Relaxed crystal structures

LaAs2 (Cc), relaxed in r2SCAN+rVV10:
{"group": "Cc", "cell": {"a": 12.914, "b": 14.482, "c": 9.108, "beta": 134.81}, "sites": [["La", "4a", 0, 0.0407, 0], ["La", "4a", 0.1047, 0.4582, 0.3038], ["La", "4a", 0.1836, 0.2216, 0.6026], ["La", "4a", 0.3898, 0.1972, 0.2066], ["As", "4a", 0.0811, 0.1286, 0.787], ["As", "4a", 0.2026, 0.3768, 0.097], ["As", "4a", 0.2919, 0.1274, 0.4256], ["As", "4a", 0.3126, 0.0246, 0.6741], ["As", "4a", 0.3197, 0.3737, 0.9671], ["As", "4a", 0.395, 0.3727, 0.695], ["As", "4a", 0.4794, 0.1187, 0.988], ["As", "4a", 0.4873, 0.2482, 0.6295]]}

LaAs2 (P1), relaxed in r2SCAN+rVV10:
{"group": "P1", "cell": {"a": 9.113, "b": 9.111, "c": 9.741, "alpha": 62.09, "beta": 61.73, "gamma": 89.87}, "sites": [["La", "1a", 0.9625, 0.9647, 0.0663], ["La", "1a", 0.7471, 0.6512, 0.9037], ["La", "1a", 0.2108, 0.9745, 0.43], ["La", "1a", 0.6209, 0.194, 0.3931], ["La", "1a", 0.5375, 0.033, 0.92], ["La", "1a", 0.1624, 0.5567, 0.0801], ["La", "1a", 0.1378, 0.4074, 0.5562], ["La", "1a", 0.5265, 0.5965, 0.5899], ["As", "1a", 0.5811, 0.9529, 0.2514], ["As", "1a", 0.516, 0.823, 0.7507], ["As", "1a", 0.9928, 0.1496, 0.2681], ["As", "1a", 0.4043, 0.3097, 0.0124], ["As", "1a", 0.2767, 0.9478, 0.7424], ["As", "1a", 0.9322, 0.0269, 0.7347], ["As", "1a", 0.3974, 0.3692, 0.2335], ["As", "1a", 0.8826, 0.2374, 0.5013], ["As", "1a", 0.3361, 0.2147, 0.7376], ["As", "1a", 0.7776, 0.5832, 0.2363], ["As", "1a", 0.7346, 0.4039, 0.7714], ["As", "1a", 0.8788, 0.331, 0.9513], ["As", "1a", 0.524, 0.6924, 0.2462], ["As", "1a", 0.1642, 0.7727, 0.2566], ["As", "1a", 0.1262, 0.5975, 0.7586], ["As", "1a", 0.8953, 0.8168, 0.4593]]}

LaYAs4 (Cc), relaxed in r2SCAN+rVV10:
{"group": "Cc", "cell": {"a": 12.555, "b": 14.162, "c": 8.918, "beta": 134.44}, "sites": [["La", "4a", 0, 0.0307, 0], ["La", "4a", 0.1041, 0.451, 0.8949], ["Y", "4a", 0.2172, 0.2083, 0.7978], ["Y", "4a", 0.4156, 0.2086, 0.6025], ["As", "4a", 0.0223, 0.367, 0.5023], ["As", "4a", 0.0564, 0.2312, 0.9293], ["As", "4a", 0.1218, 0.1288, 0.4164], ["As", "4a", 0.211, 0.3699, 0.3133], ["As", "4a", 0.2785, 0.0014, 0.9719], ["As", "4a", 0.282, 0.371, 0.6507], ["As", "4a", 0.2885, 0.1281, 0.1795], ["As", "4a", 0.4112, 0.3635, 0.1079]]}
